Relaxed surfaces of Y2Zr2O7 (Fd-3m)

Miller indices refer to the conventional cell with roughly a = 10.6 Å. A slab's termination, or an adsorbate's site, needn't be the most stable one. Unless it was free, the lattice is the bulk crystal's, which may come from another functional.

A (211) slab (56 O, 16 Y and 16 Zr atoms), relaxed in r2SCAN with the first 32 atoms held:
88
Lattice="7.4195 0 0 0 18.174 0 0 0 23.8673" pbc="T T F"
O 1.855 2.483 10.564
O 1.855 7.027 10.564
Y 1.855 0 10.863
Zr 5.565 0 10.863
O 5.565 6.815 10.863
Zr 1.855 9.087 10.863
Y 5.565 9.087 10.863
O 5.565 11.359 10.863
O 1.855 11.147 11.162
O 1.855 15.691 11.162
O 3.969 3.575 11.784
O 7.161 3.575 11.784
O 3.969 17.205 11.784
O 7.161 17.205 11.784
Y 0 6.058 11.934
Y 3.71 6.058 11.934
Zr 0 15.145 11.934
Zr 3.71 15.145 11.934
O 0.259 8.541 12.083
O 3.451 8.541 12.083
O 0.259 13.085 12.083
O 3.451 13.085 12.083
O 5.565 0.969 12.706
O 5.565 14.599 12.706
O 1.855 0.757 13.005
Y 1.855 3.029 13.005
Zr 5.565 3.029 13.005
O 1.855 5.301 13.005
Zr 1.855 12.116 13.005
Y 5.565 12.116 13.005
O 5.565 5.089 13.304
O 5.565 9.633 13.304
O 4.807 16.183 7.544
O 3.458 2.007 7.598
O 3.56 6.303 7.629
O 0.773 7.314 7.579
Zr 7.185 8.848 7.743
Y 3.63 0.015 7.802
O 1.675 3.863 8.438
O 5.588 12.769 8.403
O 5.679 8.205 8.556
Zr 5.502 14.702 8.602
Zr 2.001 5.898 8.712
O 1.959 17.212 8.738
Y 5.323 5.855 8.882
O 1.837 12.958 8.902
O 5.536 3.493 9.044
Y 1.912 15.116 9.062
Zr 3.467 3.022 9.347
O 0.324 9.91 9.327
Zr 0.062 3.277 9.724
O 0.011 5.311 9.68
O 3.527 9.79 9.679
O 3.95 0.714 9.845
Y 3.643 11.851 9.836
O 7.123 14.883 9.794
O 3.515 5.085 9.874
Y 0.065 12.073 9.903
O 4.036 14.754 9.931
O 6.978 1.018 9.973
O 3.269 11.098 13.895
O 0.326 15.536 13.936
Y 3.775 0.043 13.964
Y 7.353 0.265 14.031
O 7.225 7.031 13.993
O 0.24 11.402 14.023
Zr 3.772 8.839 14.143
O 3.413 15.407 14.074
O 7.237 2.326 14.188
O 3.721 6.805 14.188
O 4.034 2.206 14.541
Zr 7.177 9.094 14.52
O 1.826 8.623 14.824
Y 5.622 15.174 14.806
Y 1.614 6.261 14.985
O 5.547 17.332 14.966
O 5.668 13.078 15.129
Zr 5.711 6.218 15.155
O 1.969 3.911 15.312
Zr 1.792 15.588 15.265
O 5.384 8.253 15.429
O 1.879 17.521 15.464
Zr 3.475 3.268 16.124
Y 7.34 12.101 16.065
O 7.27 5.813 16.238
O 4.483 4.802 16.289
O 7.168 10.109 16.269
O 1.097 14.107 16.324

A (211) slab with OH added as an adsorbate (1 H, 57 O, 16 Y and 16 Zr atoms, net moment 1 μB), relaxed in r2SCAN with the first 46 atoms held:
90
Lattice="7.4195 0 0 0 18.174 0 0 0 23.8673" pbc="T T F"
O 3.458 2.007 6.348
O 0.773 7.314 6.329
O 4.807 16.183 6.294
O 3.56 6.303 6.379
Zr 7.185 8.848 6.493
Y 3.63 0.015 6.552
O 1.675 3.863 7.188
O 5.588 12.769 7.153
O 5.679 8.205 7.306
Zr 5.502 14.702 7.352
Zr 2.001 5.898 7.462
O 1.959 17.212 7.488
Y 5.323 5.855 7.632
O 1.837 12.958 7.652
O 5.536 3.493 7.794
Y 1.912 15.116 7.812
Zr 3.467 3.022 8.097
O 0.324 9.91 8.077
O 0.011 5.311 8.43
O 3.527 9.79 8.429
Zr 0.062 3.277 8.474
O 7.123 14.883 8.544
O 3.95 0.714 8.595
O 3.515 5.085 8.624
Y 3.643 11.851 8.586
O 6.978 1.018 8.723
Y 0.065 12.073 8.653
O 4.036 14.754 8.681
O 1.855 2.483 9.314
O 1.855 7.027 9.314
Y 1.855 0 9.613
Zr 5.565 0 9.613
O 5.565 6.815 9.613
Zr 1.855 9.087 9.613
Y 5.565 9.087 9.613
O 5.565 11.359 9.613
O 1.855 11.147 9.912
O 1.855 15.691 9.912
O 3.969 3.575 10.534
O 7.161 3.575 10.534
O 3.969 17.205 10.534
O 7.161 17.205 10.534
Y 0 6.058 10.684
Y 3.71 6.058 10.684
Zr 0 15.145 10.684
Zr 3.71 15.145 10.684
O 0.192 8.686 10.657
O 0.339 13.179 10.685
O 3.49 13.118 10.846
O 3.464 8.507 10.877
O 5.448 1.016 11.341
O 5.57 14.788 11.375
Y 1.787 3.022 11.505
O 1.915 0.75 11.645
Zr 5.585 3.11 11.735
O 1.78 5.255 11.737
Y 5.391 11.934 11.816
Zr 1.899 12.104 11.781
O 5.565 9.76 11.972
O 5.637 5.137 12.143
O 3.367 11.027 12.626
O 0.221 11.245 12.596
Y 7.37 0.209 12.688
O 0.265 15.732 12.667
Y 3.746 18.153 12.679
O 7.267 2.337 12.846
O 7.23 7.093 12.811
Zr 3.77 8.973 12.843
O 3.482 15.626 12.819
O 3.737 6.78 12.954
O 3.957 2.363 13.257
Zr 7.198 9.247 13.29
O 1.836 8.665 13.515
O 1.731 13.433 13.456
Y 5.636 15.262 13.538
Y 1.71 6.336 13.681
O 5.74 13.111 13.743
O 5.585 17.444 13.708
Zr 5.581 6.34 13.829
Zr 1.74 15.496 13.9
O 5.324 8.374 14.12
O 1.898 17.467 14.08
O 2.102 4.292 14.579
Y 0.094 12.297 14.552
Zr 3.659 3.382 14.898
O 7.319 6.381 15.035
O 7.217 10.286 14.963
O 4.907 4.783 15.058
O 0.25 14.799 15.365
H 0.079 15.246 16.197

A (211) slab with OH added as an adsorbate (1 H, 57 O, 16 Y and 16 Zr atoms, net moment 1 μB), relaxed in r2SCAN with the first 46 atoms held:
90
Lattice="7.4195 0 0 0 18.174 0 0 0 23.8673" pbc="T T F"
O 3.458 2.007 6.348
O 0.773 7.314 6.329
O 4.807 16.183 6.294
O 3.56 6.303 6.379
Zr 7.185 8.848 6.493
Y 3.63 0.015 6.552
O 1.675 3.863 7.188
O 5.588 12.769 7.153
O 5.679 8.205 7.306
Zr 5.502 14.702 7.352
Zr 2.001 5.898 7.462
O 1.959 17.212 7.488
Y 5.323 5.855 7.632
O 1.837 12.958 7.652
O 5.536 3.493 7.794
Y 1.912 15.116 7.812
Zr 3.467 3.022 8.097
O 0.324 9.91 8.077
O 0.011 5.311 8.43
O 3.527 9.79 8.429
Zr 0.062 3.277 8.474
O 7.123 14.883 8.544
O 3.95 0.714 8.595
O 3.515 5.085 8.624
Y 3.643 11.851 8.586
O 6.978 1.018 8.723
Y 0.065 12.073 8.653
O 4.036 14.754 8.681
O 1.855 2.483 9.314
O 1.855 7.027 9.314
Y 1.855 0 9.613
Zr 5.565 0 9.613
O 5.565 6.815 9.613
Zr 1.855 9.087 9.613
Y 5.565 9.087 9.613
O 5.565 11.359 9.613
O 1.855 11.147 9.912
O 1.855 15.691 9.912
O 3.969 3.575 10.534
O 7.161 3.575 10.534
O 3.969 17.205 10.534
O 7.161 17.205 10.534
Y 0 6.058 10.684
Y 3.71 6.058 10.684
Zr 0 15.145 10.684
Zr 3.71 15.145 10.684
O 0.189 8.724 10.637
O 0.366 13.168 10.699
O 3.465 8.538 10.881
O 3.447 13.112 10.852
O 5.445 1.026 11.331
O 5.576 14.744 11.383
Y 1.795 3.021 11.508
O 1.923 0.754 11.642
Zr 5.581 3.109 11.741
O 1.781 5.27 11.736
Zr 1.874 12.031 11.711
Y 5.382 11.967 11.818
O 5.578 9.787 12.009
O 5.638 5.156 12.131
O 3.361 11.049 12.633
O 0.363 15.68 12.607
Y 7.374 0.228 12.683
O 0.207 11.333 12.66
Y 3.741 18.093 12.68
O 7.268 2.353 12.843
O 7.227 7.131 12.81
O 3.446 15.618 12.837
O 3.736 6.811 12.947
Zr 3.777 8.987 12.858
O 3.958 2.382 13.256
Zr 7.183 9.292 13.363
O 1.829 8.71 13.529
Y 5.757 15.253 13.62
Y 1.709 6.356 13.677
O 2.031 13.282 13.726
O 5.607 17.436 13.657
Zr 5.581 6.349 13.823
O 5.598 13.061 13.752
H 2.927 12.94 13.873
Zr 1.677 15.575 14.037
O 5.317 8.389 14.145
O 1.851 17.524 14.111
O 2.108 4.317 14.561
Y 7.417 12.38 14.625
Zr 3.656 3.392 14.896
O 4.915 4.79 15.037
O 7.319 6.418 15.018
O 7.171 10.342 15.018
O 0.137 14.759 15.06

A (211) slab with OH added as an adsorbate (1 H, 57 O, 16 Y and 16 Zr atoms, net moment 1 μB), relaxed in r2SCAN with the first 46 atoms held:
90
Lattice="7.4195 0 0 0 18.174 0 0 0 23.8673" pbc="T T F"
O 3.458 2.007 6.348
O 0.773 7.314 6.329
O 4.807 16.183 6.294
O 3.56 6.303 6.379
Zr 7.185 8.848 6.493
Y 3.63 0.015 6.552
O 1.675 3.863 7.188
O 5.588 12.769 7.153
O 5.679 8.205 7.306
Zr 5.502 14.702 7.352
Zr 2.001 5.898 7.462
O 1.959 17.212 7.488
Y 5.323 5.855 7.632
O 1.837 12.958 7.652
O 5.536 3.493 7.794
Y 1.912 15.116 7.812
Zr 3.467 3.022 8.097
O 0.324 9.91 8.077
O 0.011 5.311 8.43
O 3.527 9.79 8.429
Zr 0.062 3.277 8.474
O 7.123 14.883 8.544
O 3.95 0.714 8.595
O 3.515 5.085 8.624
Y 3.643 11.851 8.586
O 6.978 1.018 8.723
Y 0.065 12.073 8.653
O 4.036 14.754 8.681
O 1.855 2.483 9.314
O 1.855 7.027 9.314
Y 1.855 0 9.613
Zr 5.565 0 9.613
O 5.565 6.815 9.613
Zr 1.855 9.087 9.613
Y 5.565 9.087 9.613
O 5.565 11.359 9.613
O 1.855 11.147 9.912
O 1.855 15.691 9.912
O 3.969 3.575 10.534
O 7.161 3.575 10.534
O 3.969 17.205 10.534
O 7.161 17.205 10.534
Y 0 6.058 10.684
Y 3.71 6.058 10.684
Zr 0 15.145 10.684
Zr 3.71 15.145 10.684
O 0.072 8.554 10.602
O 3.685 8.408 10.774
O 0.277 13.105 10.797
O 3.427 13.098 10.882
O 5.439 1.066 11.319
O 5.571 14.741 11.381
Y 1.836 3.032 11.484
O 1.914 0.795 11.623
Zr 5.578 3.13 11.747
O 1.833 5.267 11.818
O 5.608 9.891 11.763
Y 5.476 12.179 11.803
Zr 1.929 11.876 11.885
O 1.875 9.633 12.007
O 5.484 5.239 12.15
Zr 3.891 9.189 12.637
Zr 7.351 9.155 12.636
O 0.265 15.824 12.611
Y 7.386 0.261 12.705
O 7.3 7.013 12.704
Y 3.712 18.127 12.683
O 3.655 11.235 12.835
O 3.514 15.697 12.829
O 7.236 2.406 12.876
O 0.131 11.264 12.994
O 3.914 2.488 13.246
O 3.602 7.097 13.222
O 1.735 13.451 13.385
Y 5.704 15.398 13.607
O 5.585 17.571 13.71
Y 1.649 6.27 13.818
Zr 5.566 6.511 13.787
O 5.743 13.242 13.797
O 5.598 8.584 13.904
Zr 1.683 15.56 13.927
O 1.873 17.555 14.027
O 1.189 8.577 14.425
Y 0.14 12.741 14.611
O 2.102 4.336 14.802
Zr 3.728 3.468 14.913
O 4.929 4.921 15
O 7.17 6.452 15.235
H 0.641 8.453 15.211
O 0.23 14.879 15.16

A (211) slab (56 O, 16 Y and 16 Zr atoms), relaxed in r2SCAN with the first 46 atoms held:
88
Lattice="7.4195 0 0 0 18.174 0 0 0 23.8673" pbc="T T F"
O 3.458 2.007 6.348
O 0.773 7.314 6.329
O 4.807 16.183 6.294
O 3.56 6.303 6.379
Zr 7.185 8.848 6.493
Y 3.63 0.015 6.552
O 1.675 3.863 7.188
O 5.588 12.769 7.153
O 5.679 8.205 7.306
Zr 5.502 14.702 7.352
Zr 2.001 5.898 7.462
O 1.959 17.212 7.488
Y 5.323 5.855 7.632
O 1.837 12.958 7.652
O 5.536 3.493 7.794
Y 1.912 15.116 7.812
Zr 3.467 3.022 8.097
O 0.324 9.91 8.077
O 0.011 5.311 8.43
O 3.527 9.79 8.429
Zr 0.062 3.277 8.474
O 7.123 14.883 8.544
O 3.95 0.714 8.595
O 3.515 5.085 8.624
Y 3.643 11.851 8.586
O 6.978 1.018 8.723
Y 0.065 12.073 8.653
O 4.036 14.754 8.681
O 1.855 2.483 9.314
O 1.855 7.027 9.314
Y 1.855 0 9.613
Zr 5.565 0 9.613
O 5.565 6.815 9.613
Zr 1.855 9.087 9.613
Y 5.565 9.087 9.613
O 5.565 11.359 9.613
O 1.855 11.147 9.912
O 1.855 15.691 9.912
O 3.969 3.575 10.534
O 7.161 3.575 10.534
O 3.969 17.205 10.534
O 7.161 17.205 10.534
Y 0 6.058 10.684
Y 3.71 6.058 10.684
Zr 0 15.145 10.684
Zr 3.71 15.145 10.684
O 0.212 8.935 10.686
O 0.401 13.187 10.68
O 3.48 8.587 10.864
O 3.42 13.13 10.904
O 5.456 1.006 11.327
O 5.566 14.708 11.366
Y 1.724 3.082 11.581
O 1.782 5.303 11.633
O 1.933 0.75 11.66
Zr 5.576 3.139 11.745
Zr 1.881 11.957 11.668
Y 5.352 11.959 11.892
O 5.56 9.831 12.038
O 5.664 5.096 12.212
O 7.224 7.16 12.65
Y 3.807 0.096 12.656
Y 7.383 0.238 12.693
O 3.342 11.09 12.686
O 0.315 15.538 12.703
O 7.271 2.316 12.821
O 0.252 11.452 12.759
O 3.43 15.455 12.838
O 3.728 6.823 12.91
Zr 3.786 8.887 12.884
O 4.17 2.253 13.344
Zr 7.2 9.223 13.265
O 1.837 8.691 13.517
Y 5.606 15.219 13.499
Y 1.618 6.319 13.656
O 5.586 17.372 13.652
Zr 5.735 6.311 13.942
O 5.663 13.112 13.893
O 2.01 4.01 13.959
Zr 1.795 15.625 14
O 5.391 8.347 14.14
O 1.827 17.567 14.157
Zr 3.5 3.367 14.814
Y 7.379 12.215 14.79
O 7.332 5.976 14.971
O 7.203 10.186 15.001
O 4.513 4.911 15.053
O 1.152 14.139 15.1

A (211) slab (56 O, 16 Y and 16 Zr atoms), relaxed in HSE06+D4 with the first 46 atoms held:
88
Lattice="7.4195 0 0 0 18.174 0 0 0 23.8673" pbc="T T F"
O 3.458 2.007 6.348
O 0.773 7.314 6.329
O 4.807 16.183 6.294
O 3.56 6.303 6.379
Zr 7.185 8.848 6.493
Y 3.63 0.015 6.552
O 1.675 3.863 7.188
O 5.588 12.769 7.153
O 5.679 8.205 7.306
Zr 5.502 14.702 7.352
Zr 2.001 5.898 7.462
O 1.959 17.212 7.488
Y 5.323 5.855 7.632
O 1.837 12.958 7.652
O 5.536 3.493 7.794
Y 1.912 15.116 7.812
Zr 3.467 3.022 8.097
O 0.324 9.91 8.077
O 0.011 5.311 8.43
O 3.527 9.79 8.429
Zr 0.062 3.277 8.474
O 7.123 14.883 8.544
O 3.95 0.714 8.595
O 3.515 5.085 8.624
Y 3.643 11.851 8.586
O 6.978 1.018 8.723
Y 0.065 12.073 8.653
O 4.036 14.754 8.681
O 1.855 2.483 9.314
O 1.855 7.027 9.314
Y 1.855 0 9.613
Zr 5.565 0 9.613
O 5.565 6.815 9.613
Zr 1.855 9.087 9.613
Y 5.565 9.087 9.613
O 5.565 11.359 9.613
O 1.855 11.147 9.912
O 1.855 15.691 9.912
O 3.969 3.575 10.534
O 7.161 3.575 10.534
O 3.969 17.205 10.534
O 7.161 17.205 10.534
Y 0 6.058 10.684
Y 3.71 6.058 10.684
Zr 0 15.145 10.684
Zr 3.71 15.145 10.684
O 0.222 8.961 10.683
O 0.425 13.204 10.657
O 3.472 8.581 10.846
O 3.427 13.134 10.894
O 5.446 1.018 11.299
O 5.564 14.734 11.333
O 1.939 0.757 11.647
Y 1.715 3.086 11.554
O 1.778 5.302 11.614
Zr 1.882 11.969 11.642
Zr 5.578 3.141 11.724
Y 5.328 11.938 11.866
O 5.547 9.821 11.995
O 5.669 5.091 12.194
Y 3.825 0.119 12.614
O 7.224 7.162 12.61
O 3.333 11.078 12.642
Y 7.39 0.242 12.673
O 0.253 11.449 12.699
O 0.308 15.499 12.684
O 7.267 2.307 12.787
Zr 3.78 8.883 12.846
O 3.422 15.418 12.815
O 3.727 6.824 12.881
Zr 7.201 9.219 13.193
O 4.193 2.257 13.334
O 1.835 8.682 13.458
Y 5.599 15.214 13.459
Y 1.616 6.328 13.615
O 5.581 17.361 13.592
O 5.671 13.11 13.836
O 2.036 4.018 13.934
Zr 5.742 6.322 13.899
Zr 1.788 15.604 13.963
O 5.396 8.345 14.073
O 1.786 17.531 14.117
Y 7.377 12.204 14.72
Zr 3.525 3.393 14.777
O 7.334 5.988 14.914
O 7.196 10.186 14.916
O 4.531 4.925 15.012
O 1.156 14.119 15.048

A (211) slab with OH added as an adsorbate (1 H, 57 O, 16 Y and 16 Zr atoms, net moment 1 μB), relaxed in HSE06+D4 with the first 46 atoms held:
90
Lattice="7.4195 0 0 0 18.174 0 0 0 23.8673" pbc="T T F"
O 3.458 2.007 6.348
O 0.773 7.314 6.329
O 4.807 16.183 6.294
O 3.56 6.303 6.379
Zr 7.185 8.848 6.493
Y 3.63 0.015 6.552
O 1.675 3.863 7.188
O 5.588 12.769 7.153
O 5.679 8.205 7.306
Zr 5.502 14.702 7.352
Zr 2.001 5.898 7.462
O 1.959 17.212 7.488
Y 5.323 5.855 7.632
O 1.837 12.958 7.652
O 5.536 3.493 7.794
Y 1.912 15.116 7.812
Zr 3.467 3.022 8.097
O 0.324 9.91 8.077
O 0.011 5.311 8.43
O 3.527 9.79 8.429
Zr 0.062 3.277 8.474
O 7.123 14.883 8.544
O 3.95 0.714 8.595
O 3.515 5.085 8.624
Y 3.643 11.851 8.586
O 6.978 1.018 8.723
Y 0.065 12.073 8.653
O 4.036 14.754 8.681
O 1.855 2.483 9.314
O 1.855 7.027 9.314
Y 1.855 0 9.613
Zr 5.565 0 9.613
O 5.565 6.815 9.613
Zr 1.855 9.087 9.613
Y 5.565 9.087 9.613
O 5.565 11.359 9.613
O 1.855 11.147 9.912
O 1.855 15.691 9.912
O 3.969 3.575 10.534
O 7.161 3.575 10.534
O 3.969 17.205 10.534
O 7.161 17.205 10.534
Y 0 6.058 10.684
Y 3.71 6.058 10.684
Zr 0 15.145 10.684
Zr 3.71 15.145 10.684
O 0.205 8.723 10.665
O 0.373 13.202 10.654
O 3.495 13.123 10.839
O 3.457 8.498 10.861
O 5.443 1.022 11.315
O 5.57 14.804 11.34
Y 1.775 3.025 11.479
O 1.915 0.76 11.63
Zr 5.583 3.107 11.713
O 1.779 5.255 11.715
Zr 1.898 12.109 11.747
Y 5.362 11.918 11.796
O 5.547 9.755 11.926
O 5.634 5.13 12.123
O 0.214 11.247 12.524
O 3.358 11.012 12.585
Y 7.361 0.212 12.652
O 0.254 15.706 12.654
Y 3.745 18.158 12.65
O 7.255 2.327 12.814
O 7.232 7.079 12.779
Zr 3.764 8.968 12.805
O 3.483 15.595 12.793
O 3.738 6.776 12.931
O 3.984 2.361 13.245
Zr 7.203 9.236 13.186
O 1.837 8.649 13.45
O 1.725 13.421 13.409
Y 5.624 15.258 13.491
Y 1.709 6.342 13.639
O 5.748 13.116 13.697
O 5.581 17.432 13.652
Zr 5.586 6.349 13.78
Zr 1.739 15.477 13.863
O 5.338 8.368 14.045
O 1.908 17.434 14.028
O 2.118 4.303 14.529
Y 0.094 12.274 14.479
Zr 3.674 3.414 14.847
O 7.222 10.268 14.856
O 4.915 4.805 15.011
O 7.32 6.349 15.026
O 0.319 14.773 15.353
H 0.146 15.206 16.189

A (211) slab with OH added as an adsorbate (1 H, 57 O, 16 Y and 16 Zr atoms, net moment 1 μB), relaxed in HSE06+D4 with the first 46 atoms held:
90
Lattice="7.4195 0 0 0 18.174 0 0 0 23.8673" pbc="T T F"
O 3.458 2.007 6.348
O 0.773 7.314 6.329
O 4.807 16.183 6.294
O 3.56 6.303 6.379
Zr 7.185 8.848 6.493
Y 3.63 0.015 6.552
O 1.675 3.863 7.188
O 5.588 12.769 7.153
O 5.679 8.205 7.306
Zr 5.502 14.702 7.352
Zr 2.001 5.898 7.462
O 1.959 17.212 7.488
Y 5.323 5.855 7.632
O 1.837 12.958 7.652
O 5.536 3.493 7.794
Y 1.912 15.116 7.812
Zr 3.467 3.022 8.097
O 0.324 9.91 8.077
O 0.011 5.311 8.43
O 3.527 9.79 8.429
Zr 0.062 3.277 8.474
O 7.123 14.883 8.544
O 3.95 0.714 8.595
O 3.515 5.085 8.624
Y 3.643 11.851 8.586
O 6.978 1.018 8.723
Y 0.065 12.073 8.653
O 4.036 14.754 8.681
O 1.855 2.483 9.314
O 1.855 7.027 9.314
Y 1.855 0 9.613
Zr 5.565 0 9.613
O 5.565 6.815 9.613
Zr 1.855 9.087 9.613
Y 5.565 9.087 9.613
O 5.565 11.359 9.613
O 1.855 11.147 9.912
O 1.855 15.691 9.912
O 3.969 3.575 10.534
O 7.161 3.575 10.534
O 3.969 17.205 10.534
O 7.161 17.205 10.534
Y 0 6.058 10.684
Y 3.71 6.058 10.684
Zr 0 15.145 10.684
Zr 3.71 15.145 10.684
O 0.205 8.767 10.651
O 0.398 13.189 10.676
O 3.452 13.116 10.845
O 3.458 8.528 10.864
O 5.441 1.03 11.308
O 5.576 14.762 11.355
Y 1.785 3.025 11.482
O 1.926 0.762 11.63
Zr 5.58 3.104 11.719
O 1.781 5.269 11.713
Zr 1.874 12.04 11.683
Y 5.354 11.949 11.793
O 5.556 9.78 11.956
O 5.634 5.148 12.114
O 3.35 11.034 12.596
O 0.202 11.329 12.587
O 0.361 15.66 12.587
Y 7.368 0.233 12.651
Y 3.742 18.087 12.651
O 7.257 2.344 12.813
O 7.229 7.114 12.778
Zr 3.769 8.982 12.817
O 3.441 15.598 12.81
O 3.736 6.807 12.923
O 3.995 2.386 13.247
Zr 7.187 9.279 13.254
O 1.83 8.694 13.463
Y 1.708 6.361 13.634
Y 5.764 15.242 13.585
O 5.607 17.418 13.605
O 5.609 13.057 13.702
O 2.025 13.264 13.681
Zr 5.584 6.359 13.775
H 2.915 12.925 13.844
Zr 1.676 15.56 13.999
O 5.329 8.384 14.064
O 1.852 17.495 14.074
O 2.123 4.327 14.513
Y 7.414 12.352 14.551
Zr 3.674 3.428 14.846
O 7.173 10.319 14.906
O 4.917 4.823 15.001
O 7.321 6.387 15.003
O 0.147 14.738 15.013
